Relaxed structures from a DFT study of one Au atom on free-standing monolayer 1H-TaS2 with two S vacancies, one in each face and as close as they can be

They can include metastable forms and reference structures, such as a clean host or a free molecule. Learned potentials proposed many of the starting structures, and made any amorphous part.

A slab (AuS30Ta16), relaxed in rev-vdW-DF2:
47
Lattice="13.3021 0 0 -6.6511 11.52 0 0 0 17" pbc="T T F"
S -1.643 2.888 6.892
S 1.635 2.889 6.891
S 4.999 2.893 6.935
S 8.293 2.892 6.937
S 6.646 5.744 6.935
S -4.974 8.658 6.893
S 4.967 8.659 6.891
S -3.334 11.499 6.893
S 3.329 11.5 6.892
S 6.648 0.013 6.984
S -0.002 5.745 6.953
S 3.328 5.759 6.989
S 9.964 5.757 6.984
S -1.673 8.646 6.955
S 1.675 8.649 6.953
Ta 4.957 1.014 8.516
Ta 8.342 1.014 8.517
Ta 1.922 1.113 8.475
Ta 11.374 1.113 8.479
Ta -0.006 3.846 8.519
Ta 3.352 3.789 8.519
Ta 6.643 3.844 8.519
Ta 9.944 3.789 8.517
Ta -1.648 6.724 8.523
Ta 1.641 6.733 8.526
Ta 5.046 6.723 8.52
Ta 8.252 6.721 8.516
Ta 6.648 9.299 8.476
Ta -3.314 9.593 8.518
Ta 0.004 9.586 8.523
Ta 3.318 9.602 8.519
Au -0.002 0.001 10.006
S 6.647 0.018 10.054
S -1.652 2.899 10.109
S 1.641 2.899 10.108
S 4.999 2.891 10.103
S 8.295 2.891 10.101
S -0.003 5.742 10.092
S 6.647 5.746 10.104
S 3.333 5.756 10.055
S 9.959 5.754 10.054
S -4.97 8.646 10.105
S -1.677 8.648 10.088
S 4.961 8.649 10.109
S 1.677 8.652 10.092
S -3.322 11.502 10.105
S 3.315 11.502 10.109
